Relaxed structures from a DFT study of F on C's site in SiC (P63mc); 4H polytype, hexagonal (h) C site

They can include metastable forms, forms that only their symmetry keeps from distorting, and reference structures, such as a clean host or a free molecule. Many lattices were held, and may come from another functional.

A supercell with the defect (35 C, 1 F and 36 Si atoms, charge +3), relaxed in r2SCAN:
72
Lattice="9.228 0 0 4.614 7.9917 0 0 0 10.0714" pbc="T T T"
Si 4.612 2.655 0.001
Si 6.16 5.332 0.002
Si 12.296 5.33 0.002
C 6.153 0 1.89
C 1.551 2.671 1.882
C 4.615 2.664 1.89
C 7.684 2.669 1.889
C 3.077 5.328 1.889
C 6.151 5.327 1.89
C 9.228 5.329 1.889
C 4.615 7.984 1.889
C 7.691 7.99 1.889
Si 9.234 1.779 2.158
Si 3.088 1.765 2.501
Si 6.143 1.767 2.498
Si 4.613 4.439 2.509
Si 7.693 4.455 2.498
Si 10.763 4.455 2.501
Si 6.167 7.099 2.498
Si 9.229 7.104 2.514
Si 12.292 7.1 2.498
C 3.067 1.766 4.402
C 6.162 1.765 4.401
C 4.612 4.438 4.41
C 7.7 4.443 4.402
C 10.753 4.436 4.402
C 6.161 7.111 4.401
C 9.23 7.104 4.409
C 12.3 7.117 4.401
F 9.372 1.858 4.501
Si 4.602 2.673 5.047
Si 3.078 5.312 5.047
Si 6.139 5.32 5.049
Si 1.702 2.758 5.107
Si 7.436 2.815 5.148
Si 9.231 5.344 5.055
Si 4.618 7.696 5.147
Si 7.706 7.986 5.055
Si 10.754 7.984 5.057
C 9.228 0.007 6.93
C 4.612 2.66 6.924
C 7.697 2.659 6.93
C 10.757 2.658 6.921
C 6.152 5.328 6.926
C 9.227 5.331 6.924
C 12.3 5.327 6.924
C 7.693 7.988 6.924
C 10.762 7.989 6.924
Si 1.559 0.879 7.556
Si 4.613 0.883 7.566
Si 7.668 0.875 7.556
Si 3.087 3.558 7.568
Si 6.126 3.563 7.578
Si 9.231 3.573 7.556
Si 4.611 6.187 7.578
Si 7.693 6.217 7.566
Si 10.762 6.216 7.566
C 1.54 0.887 9.438
C 7.689 0.887 9.438
C 3.082 3.555 9.449
C 9.229 3.554 9.438
C 7.69 6.215 9.45
C 4.614 0.887 9.45
C 6.147 3.554 9.455
C 4.614 6.21 9.455
C 10.766 6.216 9.45
Si 1.549 2.669 10.024
Si 7.684 2.668 10.025
Si 4.615 7.984 10.025
Si 9.228 5.334 10.067
Si 7.696 7.987 10.067
Si 10.76 7.988 10.067

A supercell with the defect (127 C, 1 F and 128 Si atoms, charge +3), relaxed in r2SCAN:
256
Lattice="12.304 0 0 6.152 10.6556 0 0 0 20.1428" pbc="T T T"
C 6.154 0 1.885
C 9.23 0.001 1.889
C 1.551 2.672 1.879
C 4.614 2.664 1.885
C 7.693 2.665 1.886
C 10.761 2.671 1.887
C 3.076 5.327 1.885
C 6.152 5.328 1.885
C 9.228 5.327 1.884
C 12.304 5.33 1.887
C 4.617 7.994 1.886
C 7.69 7.992 1.884
C 10.768 7.993 1.884
C 13.843 7.993 1.885
C 6.155 10.647 1.887
C 9.23 10.654 1.887
Si 12.311 1.78 2.143
Si 3.093 1.767 2.501
Si 6.154 1.774 2.506
Si 9.217 1.77 2.497
Si 4.617 4.442 2.51
Si 7.688 4.443 2.508
Si 10.767 4.46 2.497
Si 13.843 4.459 2.501
Si 6.153 7.1 2.508
Si 9.234 7.107 2.504
Si 12.306 7.113 2.512
Si 15.379 7.107 2.506
Si 7.708 9.758 2.497
Si 10.775 9.765 2.512
Si 13.839 9.766 2.512
Si 16.907 9.761 2.497
C 3.072 1.771 4.404
C 6.153 1.771 4.405
C 9.24 1.771 4.402
C 4.614 4.44 4.409
C 7.69 4.444 4.409
C 10.773 4.45 4.403
C 13.835 4.439 4.404
C 6.155 7.103 4.409
C 9.238 7.11 4.404
C 12.307 7.106 4.409
C 15.376 7.108 4.405
C 7.701 9.77 4.403
C 10.769 9.77 4.409
C 13.849 9.772 4.41
C 16.919 9.781 4.403
F 12.467 1.869 4.503
Si 4.634 2.672 5.044
Si 7.654 2.679 5.047
Si 3.093 5.341 5.044
Si 6.148 5.326 5.042
Si 9.199 5.355 5.047
Si 4.609 7.953 5.047
Si 7.699 7.953 5.047
Si 10.774 7.997 5.043
Si 13.84 7.996 5.043
Si 12.307 10.652 5.043
Si 1.708 2.762 5.108
Si 12.309 5.348 5.054
Si 15.368 10.649 5.057
Si 9.248 10.651 5.054
Si 10.498 2.83 5.155
Si 6.162 10.341 5.154
C 6.152 -0.001 6.922
C 12.305 0.006 6.932
C 4.613 2.662 6.922
C 7.687 2.664 6.924
C 10.771 2.661 6.932
C 13.834 2.659 6.923
C 6.15 5.327 6.924
C 9.227 5.33 6.924
C 12.303 5.332 6.924
C 15.377 5.328 6.922
C 4.612 7.989 6.924
C 7.692 7.989 6.924
C 10.767 7.992 6.922
C 13.842 7.992 6.922
C 9.231 10.653 6.924
C 15.377 10.654 6.925
Si 1.558 0.88 7.572
Si 4.62 0.885 7.567
Si 7.681 0.885 7.569
Si 10.745 0.875 7.572
Si 3.093 3.561 7.577
Si 6.146 3.553 7.569
Si 9.195 3.57 7.589
Si 12.307 3.573 7.572
Si 4.613 6.209 7.569
Si 7.684 6.212 7.571
Si 10.764 6.223 7.569
Si 13.843 6.222 7.567
Si 6.151 8.842 7.589
Si 9.233 8.874 7.569
Si 12.303 8.879 7.566
Si 15.373 8.873 7.569
C 1.536 0.886 9.445
C 4.612 0.886 9.449
C 7.688 0.886 9.449
C 10.765 0.887 9.444
C 12.302 3.55 9.445
C 10.763 6.214 9.449
C 13.839 6.214 9.449
C 9.226 8.877 9.449
C 12.302 8.878 9.449
C 15.378 8.878 9.449
C 3.072 3.549 9.451
C 6.149 3.55 9.45
C 9.226 3.55 9.456
C 4.611 6.213 9.45
C 7.687 6.213 9.451
C 6.15 8.878 9.456
Si 0 0.001 10.083
Si 1.537 2.663 10.082
Si 4.614 2.66 10.083
Si 7.684 2.66 10.085
Si 10.767 2.663 10.083
Si 6.15 5.326 10.084
Si 9.228 5.332 10.085
Si 12.303 5.331 10.081
Si 15.377 5.329 10.083
Si 7.694 7.989 10.085
Si 10.767 7.992 10.081
Si 13.839 7.991 10.081
Si 16.912 7.988 10.085
Si 9.23 10.653 10.081
Si 12.302 10.653 10.081
Si 15.376 10.653 10.082
C 0 0 11.959
C 3.076 0 11.959
C 6.152 0 11.96
C 9.229 0 11.959
C 1.538 2.664 11.959
C 4.614 2.664 11.96
C 7.69 2.664 11.961
C 10.766 2.664 11.959
C 3.076 5.327 11.96
C 6.152 5.328 11.961
C 9.228 5.328 11.961
C 12.304 5.327 11.959
C 4.614 7.991 11.961
C 7.69 7.991 11.961
C 10.766 7.992 11.96
C 13.842 7.992 11.96
Si 3.078 1.776 12.592
Si 6.152 1.776 12.593
Si 9.228 1.776 12.592
Si 12.305 1.777 12.592
Si 4.615 4.441 12.593
Si 7.69 4.441 12.594
Si 10.767 4.441 12.592
Si 13.843 4.441 12.592
Si 6.153 7.104 12.594
Si 9.23 7.105 12.594
Si 12.305 7.105 12.592
Si 15.38 7.104 12.593
Si 7.692 9.768 12.592
Si 10.768 9.768 12.592
Si 13.842 9.768 12.592
Si 16.918 9.768 12.592
C 3.079 1.778 14.482
C 6.155 1.778 14.483
C 9.23 1.778 14.482
C 12.307 1.778 14.482
C 4.617 4.442 14.484
C 7.692 4.442 14.484
C 10.769 4.442 14.482
C 13.845 4.442 14.482
C 6.155 7.106 14.484
C 9.231 7.106 14.484
C 12.307 7.106 14.482
C 15.382 7.106 14.483
C 7.693 9.77 14.482
C 10.769 9.77 14.482
C 13.845 9.77 14.482
C 16.92 9.77 14.482
Si 0.002 0 15.098
Si 3.079 0.001 15.1
Si 6.154 0.001 15.103
Si 9.229 0.001 15.1
Si 1.541 2.666 15.098
Si 4.616 2.665 15.102
Si 7.691 2.665 15.102
Si 10.767 2.666 15.099
Si 3.078 5.33 15.102
Si 6.153 5.329 15.104
Si 9.229 5.33 15.102
Si 12.306 5.331 15.1
Si 4.615 7.992 15.102
Si 7.692 7.992 15.102
Si 10.768 7.993 15.103
Si 13.844 7.993 15.103
C 0.002 0 16.991
C 3.079 0 16.991
C 6.154 0.001 16.994
C 9.228 0 16.992
C 1.541 2.666 16.991
C 4.617 2.664 16.993
C 7.691 2.664 16.993
C 10.766 2.665 16.992
C 3.077 5.33 16.993
C 6.153 5.328 16.995
C 9.229 5.33 16.993
C 12.305 5.331 16.991
C 4.614 7.992 16.993
C 7.692 7.992 16.993
C 10.768 7.993 16.993
C 13.843 7.993 16.994
Si 1.542 0.886 17.601
Si 4.616 0.887 17.615
Si 7.689 0.888 17.615
Si 10.763 0.886 17.602
Si 3.081 3.555 17.606
Si 6.152 3.552 17.616
Si 9.225 3.554 17.607
Si 12.305 3.556 17.601
Si 4.615 6.216 17.616
Si 7.69 6.215 17.615
Si 10.766 6.217 17.614
Si 13.843 6.217 17.615
Si 6.153 8.876 17.607
Si 9.23 8.879 17.615
Si 12.305 8.88 17.616
Si 15.379 8.879 17.615
C 1.541 0.886 19.509
C 4.614 0.887 19.517
C 7.69 0.887 19.517
C 10.764 0.886 19.51
C 3.084 3.556 19.512
C 6.152 3.551 19.517
C 9.22 3.556 19.514
C 12.304 3.554 19.509
C 4.614 6.215 19.517
C 7.688 6.214 19.517
C 10.765 6.215 19.516
C 13.841 6.216 19.517
C 6.152 8.87 19.514
C 9.227 8.878 19.517
C 12.304 8.879 19.516
C 15.38 8.879 19.517
Si 1.553 2.672 20.076
Si 4.62 2.662 20.129
Si 7.685 2.662 20.129
Si 10.756 2.671 20.077
Si 6.152 5.327 20.131
Si 9.227 5.334 20.128
Si 12.304 5.336 20.125
Si 15.381 5.334 20.129
Si 7.695 7.987 20.128
Si 10.769 7.993 20.13
Si 13.84 7.993 20.131
Si 16.914 7.988 20.129
Si 6.154 10.643 20.077
Si 9.235 10.651 20.125
Si 12.305 10.653 20.131
Si 15.374 10.652 20.126

A supercell with the defect (35 C, 1 F and 36 Si atoms, charge +3), relaxed in HSE06 with r2SCAN's correction to the forces for the k-mesh:
72
Lattice="9.2062 0 0 4.6031 7.9728 0 0 0 10.0483" pbc="T T T"
C 3.072 0 1.881
C 6.14 0.001 1.882
C 1.55 2.666 1.875
C 4.606 2.659 1.881
C 7.667 2.664 1.882
C 3.072 5.316 1.881
C 6.138 5.315 1.881
C 9.208 5.317 1.881
C 4.607 7.965 1.882
Si 9.217 1.778 2.15
Si 3.086 1.764 2.491
Si 6.132 1.766 2.489
Si 4.607 4.432 2.5
Si 7.679 4.448 2.489
Si 10.742 4.449 2.491
Si 6.157 7.085 2.489
Si 9.212 7.09 2.504
Si 12.267 7.086 2.489
C 3.067 1.769 4.387
C 6.155 1.768 4.387
C 4.61 4.435 4.396
C 7.691 4.44 4.387
C 10.735 4.433 4.387
C 6.155 7.102 4.387
C 9.216 7.095 4.394
C 12.279 7.108 4.387
F 9.345 1.854 4.486
Si 4.596 2.671 5.031
Si 3.076 5.305 5.031
Si 6.13 5.313 5.032
Si 9.215 5.337 5.039
Si 7.693 7.972 5.039
Si 10.733 7.97 5.041
Si 1.704 2.757 5.092
Si 7.427 2.811 5.131
Si 4.612 7.687 5.131
C 9.209 0.009 6.912
C 4.604 2.656 6.903
C 7.682 2.654 6.912
C 10.733 2.653 6.903
C 6.141 5.317 6.905
C 9.208 5.32 6.904
C 12.274 5.316 6.903
C 7.677 7.971 6.904
C 10.739 7.972 6.905
Si 1.555 0.876 7.537
Si 4.602 0.881 7.544
Si 7.65 0.872 7.537
Si 3.081 3.549 7.546
Si 9.209 3.565 7.537
Si 7.675 6.202 7.544
Si 10.737 6.201 7.544
Si 6.113 3.554 7.556
Si 4.601 6.173 7.556
C 1.532 0.882 9.415
C 4.599 0.882 9.425
C 7.667 0.881 9.415
C 3.071 3.543 9.423
C 6.128 3.542 9.429
C 9.203 3.542 9.415
C 4.599 6.191 9.429
C 7.667 6.197 9.424
C 10.736 6.197 9.425
Si 4.601 2.649 10.045
Si 1.544 2.663 9.998
Si 7.664 2.662 9.999
Si 6.144 5.318 10.046
Si 9.205 5.321 10.04
Si 12.266 5.317 10.045
Si 4.603 7.964 9.999
Si 7.677 7.968 10.04
Si 10.734 7.969 10.04
